Relaxed structures from a DFT study of interstitial Ga in GaP (F-43m)

They can include metastable forms, forms that only their symmetry keeps from distorting, and reference structures, such as a clean host or a free molecule. Many lattices were held, and may come from another functional. Learned potentials proposed many of the starting structures, and made any amorphous part.

A supercell with the defect (109 Ga and 108 P atoms, charge +1), relaxed in r2SCAN:
217
Lattice="0 0 16.3558 0 16.3559 0 -16.3559 0 0" pbc="T T T"
Ga -8.183 2.728 -0.002
Ga -5.49 5.49 0.008
Ga -8.186 8.186 0
Ga -2.728 8.183 -0.002
Ga -16.354 10.899 -0.002
Ga -10.895 10.895 0
Ga -13.591 13.591 0.009
P -14.961 1.365 1.362
P -9.541 1.363 1.363
P -4.121 1.361 1.366
Ga -1.358 1.358 1.364
P -12.259 4.095 1.365
P -6.822 4.094 1.361
P -1.361 4.123 1.363
P -14.987 6.824 1.365
P -9.541 6.818 1.363
P -4.094 6.823 1.361
P -12.263 9.541 1.363
P -6.818 9.541 1.363
P -1.363 9.541 1.363
P -14.987 12.26 1.362
P -9.541 12.263 1.363
P -4.094 12.259 1.364
P -12.259 14.988 1.362
P -6.823 14.987 1.364
P -1.362 14.961 1.362
Ga -8.183 -0.001 2.728
Ga -10.899 2.728 2.728
Ga -5.473 2.739 2.74
Ga -13.591 5.491 2.718
Ga -8.182 5.458 2.729
Ga -2.738 5.473 2.739
Ga -10.895 8.186 2.727
Ga -5.458 8.182 2.729
Ga 0.001 8.183 2.728
Ga -13.624 10.899 2.73
Ga -8.186 10.895 2.726
Ga -2.728 10.9 2.728
Ga -16.342 13.61 2.74
Ga -10.899 13.624 2.73
Ga -5.491 13.591 2.718
Ga -13.61 16.343 2.739
Ga -16.236 2.85 2.849
Ga -2.849 16.233 2.848
P -12.26 1.365 4.094
P -6.823 1.362 4.095
P -1.363 1.362 4.122
P -9.54 4.091 4.091
P -4.092 4.092 4.091
P -12.248 6.833 4.097
P -6.816 6.816 4.09
P -1.362 6.823 4.095
P -14.991 9.541 4.091
P -9.541 9.541 4.093
P -4.091 9.541 4.091
P -6.834 12.248 4.097
P -12.265 12.265 4.09
P -1.364 12.259 4.095
P -14.989 14.99 4.092
P -9.541 14.991 4.091
P -14.904 4.179 4.178
P -4.18 14.904 4.178
Ga -5.491 0.008 5.491
Ga -13.592 2.718 5.49
Ga -8.182 2.729 5.458
Ga -2.74 2.74 5.473
Ga -10.897 5.455 5.456
Ga -5.457 5.457 5.457
Ga -0.008 5.491 5.491
Ga -13.626 8.185 5.456
Ga -8.179 8.179 5.454
Ga -2.729 8.182 5.458
Ga -16.352 10.899 5.458
Ga -10.903 10.903 5.454
Ga -5.455 10.897 5.456
Ga -13.625 13.625 5.457
Ga -8.185 13.626 5.456
Ga -2.718 13.592 5.49
Ga -16.342 16.342 5.472
Ga -10.9 16.353 5.458
P -14.987 1.364 6.822
P -9.541 1.363 6.819
P -4.094 1.362 6.823
P -12.248 4.096 6.834
P -6.816 4.09 6.816
P -1.362 4.095 6.823
P -14.984 6.834 6.834
P -9.539 6.817 6.817
P -4.091 6.816 6.816
P -12.264 9.543 6.817
P -6.818 9.539 6.817
P -1.363 9.541 6.819
P -4.096 12.248 6.834
P -14.992 12.265 6.816
P -9.543 12.265 6.817
P -12.266 14.992 6.816
P -6.834 14.985 6.834
P -1.364 14.987 6.822
Ga -8.186 0 8.187
Ga -10.895 2.726 8.187
Ga -5.458 2.729 8.182
Ga 0.002 2.728 8.182
Ga -13.626 5.455 8.185
Ga -8.179 5.454 8.179
Ga -2.73 5.458 8.182
Ga -10.903 8.179 8.179
Ga -5.454 8.179 8.179
Ga 0 8.186 8.187
Ga -13.628 10.903 8.179
Ga -8.179 10.903 8.179
Ga -2.726 10.895 8.187
Ga -16.353 13.624 8.182
Ga -10.903 13.628 8.179
Ga -5.455 13.626 8.185
Ga -13.624 16.352 8.182
Ga -2.727 16.354 8.182
P -12.263 1.363 9.541
P -6.818 1.363 9.541
P -1.363 1.363 9.541
P -14.991 4.091 9.541
P -9.541 4.093 9.541
P -4.091 4.091 9.54
P -12.264 6.817 9.543
P -6.818 6.817 9.539
P -1.363 6.818 9.541
P -14.989 9.541 9.541
P -9.541 9.541 9.541
P -4.093 9.541 9.541
P -12.264 12.264 9.539
P -6.817 12.265 9.543
P -1.363 12.263 9.541
P -14.991 14.991 9.541
P -9.541 14.989 9.541
P -4.09 14.991 9.542
Ga -10.895 0 10.895
Ga 0.002 -0.001 10.899
Ga -13.624 2.729 10.899
Ga -8.186 2.726 10.895
Ga -2.727 2.728 10.899
Ga -16.352 5.458 10.899
Ga -10.903 5.454 10.903
Ga -5.455 5.456 10.897
Ga -13.628 8.179 10.903
Ga -8.179 8.179 10.903
Ga -2.726 8.186 10.896
Ga -10.903 10.903 10.903
Ga -5.454 10.903 10.903
Ga 0.001 10.895 10.895
Ga -13.626 13.626 10.897
Ga -8.178 13.628 10.903
Ga -2.729 13.624 10.9
Ga -5.458 16.353 10.9
P -6.833 4.097 12.249
P -4.097 6.833 12.249
P -14.984 12.248 12.248
P -12.248 14.985 12.248
P -14.987 1.362 12.259
P -9.541 1.363 12.263
P -4.094 1.365 12.26
P -12.266 4.09 12.265
P -1.364 4.094 12.259
P -14.992 6.816 12.265
P -9.543 6.817 12.264
P -12.264 9.539 12.264
P -6.818 9.543 12.265
P -1.363 9.541 12.263
P -9.539 12.265 12.264
P -4.09 12.266 12.266
P -6.816 14.992 12.266
P -1.361 14.987 12.259
Ga -13.591 0.008 13.59
Ga -16.341 2.74 13.609
Ga -10.899 2.729 13.624
Ga -5.49 2.718 13.592
Ga -13.625 5.457 13.624
Ga -8.185 5.455 13.626
Ga -2.717 5.49 13.592
Ga -16.352 8.183 13.624
Ga -10.903 8.179 13.628
Ga -5.455 8.185 13.626
Ga -13.626 10.897 13.627
Ga -8.179 10.903 13.628
Ga -2.729 10.9 13.624
Ga -10.897 13.626 13.627
Ga -5.457 13.625 13.625
Ga -0.008 13.591 13.59
Ga -2.739 16.342 13.609
Ga -8.182 16.353 13.624
P -4.176 4.176 14.906
P -14.902 14.903 14.901
P -12.259 1.362 14.987
P -6.822 1.365 14.988
P -1.362 1.363 14.96
P -14.989 4.093 14.989
P -9.542 4.091 14.991
P -12.265 6.816 14.991
P -6.833 6.833 14.985
P -1.364 6.823 14.987
P -14.991 9.54 14.991
P -9.541 9.541 14.989
P -4.091 9.542 14.991
P -12.248 12.248 14.985
P -6.816 12.266 14.992
P -1.361 12.259 14.987
P -9.54 14.991 14.991
P -4.092 14.99 14.99
Ga -2.847 2.847 16.238
Ga -16.231 16.233 16.23
Ga -13.608 2.74 16.341
Ga -16.34 5.475 16.341
Ga -2.74 13.609 16.342
Ga -5.473 16.342 16.343
Ga -10.9 -0.001 16.354
Ga -10.9 5.458 16.353
Ga -13.623 8.183 16.353
Ga -5.458 10.9 16.353
Ga -8.182 13.624 16.353
